Relaxed structures from a DFT study of BCl3 adsorbed on a free monolayer of MoS2

They can include metastable forms and reference structures, such as a clean host or a free molecule. Learned potentials proposed many of the starting structures, and made any amorphous part.

A slab (BCl3Mo16S32), relaxed in r2SCAN+rVV10 with the first atom held:
52
Lattice="12.6927 0 0 -6.3464 10.9922 0 0 0 24" pbc="T T F"
S 1.587 0.916 5
S 4.761 0.916 5
S 7.934 0.915 5
S 11.107 0.916 5
S 0.001 3.664 5
S 3.174 3.664 5
S 6.347 3.663 4.999
S 9.52 3.663 4.999
S -1.585 6.412 4.999
S 1.588 6.412 5
S 4.761 6.412 5
S 7.934 6.412 5.001
S -3.172 9.16 4.999
S 0.001 9.16 5
S 3.174 9.16 5
S 6.347 9.16 4.999
Mo 0.001 1.832 6.555
Mo 3.174 1.832 6.555
Mo 6.347 1.832 6.555
Mo 9.521 1.832 6.555
Mo -1.586 4.58 6.554
Mo 1.587 4.58 6.555
Mo 4.761 4.58 6.554
Mo 7.934 4.577 6.555
Mo -3.17 7.329 6.555
Mo 0.001 7.328 6.555
Mo 3.174 7.328 6.555
Mo 6.345 7.329 6.556
Mo -4.759 10.076 6.554
Mo -1.586 10.076 6.555
Mo 1.588 10.076 6.556
Mo 4.761 10.076 6.555
S 1.587 0.915 8.111
S 4.761 0.916 8.111
S 7.934 0.916 8.111
S 11.107 0.916 8.111
S 0 3.664 8.11
S 3.174 3.664 8.111
S 6.346 3.663 8.111
S 9.522 3.663 8.11
S -1.584 6.411 8.11
S 1.587 6.412 8.111
S 4.759 6.411 8.111
S 7.934 6.412 8.105
S -3.172 9.161 8.11
S 0 9.16 8.111
S 3.175 9.16 8.111
S 6.347 9.162 8.111
Cl 7.955 4.668 11.419
B 7.958 6.409 11.403
Cl -3.226 7.277 11.416
Cl 6.452 7.283 11.419

A slab (BCl3Mo16S32), relaxed in r2SCAN+rVV10 with the first atom held:
52
Lattice="12.6927 0 0 -6.3464 10.9922 0 0 0 24" pbc="T T F"
S 1.587 0.916 5
S 4.76 0.916 5.002
S 7.932 0.916 5.002
S 11.105 0.916 5
S 0 3.664 5.001
S 3.173 3.664 5.002
S 6.346 3.664 5.003
S 9.519 3.664 5.002
S -1.587 6.412 5.002
S 1.586 6.412 5.002
S 4.759 6.411 5.002
S 7.933 6.411 5.002
S -3.173 9.159 5.001
S 0 9.16 5.002
S 3.172 9.159 5.001
S 6.346 9.159 5
Mo 0 1.832 6.555
Mo 3.174 1.832 6.556
Mo 6.346 1.832 6.558
Mo 9.519 1.832 6.556
Mo -1.587 4.58 6.557
Mo 1.587 4.58 6.557
Mo 4.76 4.58 6.558
Mo 7.933 4.58 6.558
Mo -3.174 7.328 6.557
Mo 0 7.328 6.558
Mo 3.173 7.328 6.557
Mo 6.346 7.327 6.556
Mo -4.76 10.076 6.555
Mo -1.587 10.076 6.557
Mo 1.587 10.076 6.557
Mo 4.759 10.076 6.555
S 1.587 0.916 8.109
S 4.759 0.916 8.113
S 7.933 0.916 8.113
S 11.105 0.916 8.109
S 0 3.663 8.112
S 3.173 3.663 8.113
S 6.346 3.664 8.114
S 9.52 3.663 8.113
S -1.587 6.412 8.113
S 1.587 6.412 8.113
S 4.76 6.412 8.113
S 7.932 6.412 8.113
S -3.174 9.16 8.112
S 0 9.16 8.113
S 3.173 9.16 8.112
S 6.346 9.159 8.109
Cl -0.004 1.739 11.423
Cl -4.844 10.12 11.424
Cl 4.835 10.121 11.423
B 6.342 10.991 11.423

A slab (BCl3Mo16S32), relaxed in r2SCAN+rVV10 with the first atom held:
52
Lattice="12.6927 0 0 -6.3464 10.9922 0 0 0 24" pbc="T T F"
S 1.587 0.916 5
S 4.76 0.916 4.998
S 7.931 0.916 4.997
S 11.106 0.916 4.997
S 0 3.663 4.998
S 3.174 3.664 4.997
S 6.347 3.663 4.997
S 9.52 3.665 4.997
S -1.585 6.41 4.997
S 1.587 6.412 4.998
S 4.761 6.414 4.997
S 7.933 6.412 4.997
S -3.172 9.16 4.997
S 0 9.16 4.998
S 3.174 9.16 4.998
S 6.348 9.16 4.998
Mo -0.002 1.832 6.554
Mo 3.175 1.834 6.554
Mo 6.346 1.832 6.554
Mo 9.518 1.832 6.551
Mo -1.586 4.579 6.554
Mo 1.587 4.58 6.553
Mo 4.761 4.581 6.551
Mo 7.933 4.58 6.553
Mo -3.172 7.327 6.551
Mo 0 7.328 6.553
Mo 3.174 7.328 6.553
Mo 6.347 7.329 6.554
Mo -4.759 10.074 6.554
Mo -1.586 10.076 6.553
Mo 1.587 10.076 6.553
Mo 4.76 10.076 6.553
S 1.587 0.916 8.104
S 4.759 0.916 8.111
S 7.933 0.916 8.108
S 11.102 0.916 8.105
S 0.001 3.663 8.111
S 3.176 3.668 8.105
S 6.346 3.665 8.109
S 9.52 3.663 8.109
S -1.586 6.412 8.108
S 1.587 6.412 8.109
S 4.761 6.412 8.108
S 7.934 6.412 8.109
S -3.17 9.156 8.105
S 0 9.16 8.109
S 3.174 9.16 8.109
S 6.347 9.161 8.111
B 1.587 0.913 11.427
Cl -0.133 1.181 11.438
Cl 2.679 2.269 11.438
Cl -4.131 10.282 11.439

A slab (BCl3Mo16S32), relaxed in r2SCAN+rVV10 with the first atom held:
52
Lattice="12.6927 0 0 -6.3464 10.9922 0 0 0 24" pbc="T T F"
S 1.587 0.916 5
S 4.758 0.916 5
S 7.931 0.917 4.998
S 11.105 0.917 4.999
S -0.001 3.665 5.001
S 3.171 3.665 5
S 6.346 3.666 5
S 9.519 3.666 5.001
S -1.588 6.413 5.003
S 1.585 6.413 5.001
S 4.759 6.413 4.999
S 7.933 6.413 5.001
S -3.174 9.16 5.002
S -0.002 9.16 5.001
S 3.172 9.161 4.999
S 6.346 9.161 5
Mo 0 1.833 6.555
Mo 3.173 1.833 6.555
Mo 6.345 1.833 6.554
Mo 9.517 1.833 6.554
Mo -1.588 4.58 6.557
Mo 1.586 4.581 6.557
Mo 4.759 4.581 6.555
Mo 7.932 4.581 6.556
Mo -3.174 7.329 6.558
Mo -0.001 7.329 6.557
Mo 3.172 7.328 6.555
Mo 6.345 7.328 6.555
Mo -4.76 10.077 6.556
Mo -1.588 10.077 6.557
Mo 1.585 10.078 6.554
Mo 4.759 10.077 6.554
S 1.586 0.917 8.111
S 4.759 0.917 8.111
S 7.93 0.918 8.109
S 11.104 0.919 8.107
S -0.001 3.664 8.112
S 3.173 3.665 8.111
S 6.345 3.664 8.111
S 9.518 3.664 8.112
S -1.588 6.413 8.113
S 1.587 6.413 8.112
S 4.758 6.412 8.111
S 7.931 6.413 8.113
S -3.175 9.162 8.113
S 0 9.162 8.112
S 3.17 9.161 8.107
S 6.347 9.16 8.108
Cl 4.705 8.376 11.428
B 4.701 10.117 11.423
Cl 3.193 10.985 11.412
Cl 6.208 10.987 11.427
